Relaxed surfaces of InSbTe4 (C2/m)

Miller indices refer to the conventional cell with roughly a = 13.5 Å, b = 4.4 Å, c = 7.6 Å, beta = 123.9°. A slab's termination, or an adsorbate's site, needn't be the most stable one. Unless it was free, the lattice is the bulk crystal's, which may come from another functional.

A (100) slab (6 In, 6 Sb and 24 Te atoms), relaxed in r2SCAN+rVV10:
36
Lattice="7.4166 0 0 0 8.5819 0 0 0 29.6937" pbc="T T F"
Te 2.849 6.485 7.123
Te 6.498 4.448 7.236
Te 6.53 0.248 7.281
Te 2.737 2.241 7.402
In 1.739 8.508 8.787
Sb 5.345 2.295 8.942
In 1.649 4.51 8.897
Sb 5.369 6.555 8.871
Te 0.459 6.636 10.57
Te 0.499 2.451 10.737
Te 4.154 0.063 10.828
Te 4.111 4.418 10.818
Te 3.425 6.289 12.938
Te 3.474 1.907 13.025
Te 7.225 4.002 13.005
Te 7.146 8.442 13.246
In 6.141 2.034 14.837
Sb 2.434 4.204 14.797
In 5.993 6.324 14.802
Sb 2.284 8.495 14.843
Te 4.988 4.151 16.394
Te 1.244 6.198 16.615
Te 4.91 8.293 16.634
Te 1.293 1.998 16.701
Te 0.607 0.127 18.822
Te 0.564 4.354 18.812
Te 4.219 6.742 18.903
Te 4.259 2.345 19.07
In 3.069 0.219 20.742
Sb 6.79 6.586 20.698
Sb 6.765 2.264 20.769
In 2.979 4.217 20.853
Te 1.981 6.532 22.237
Te 5.637 0.157 22.404
Te 5.604 4.539 22.359
Te 1.868 2.194 22.517
